Relaxed crystal structures

SrAg2Se2 (P-3m1), relaxed in r2SCAN+rVV10:
{"group": "P-3m1", "cell": {"a": 4.415, "c": 7.227}, "sites": [["Ag", "2d", "1/3", "2/3", 0.3828], ["Sr", "1a", 0, 0, 0], ["Se", "2d", "1/3", "2/3", 0.76]]}

Cs2CaSe2 (Ibam), relaxed in r2SCAN+rVV10:
{"group": "Ibam", "cell": {"a": 7.878, "b": 14.363, "c": 7.263}, "sites": [["Cs", "8j", 0.147, 0.3502, 0], ["Ca", "4a", 0, 0, 0.25], ["Se", "8j", 0.1985, 0.1036, 0]]}
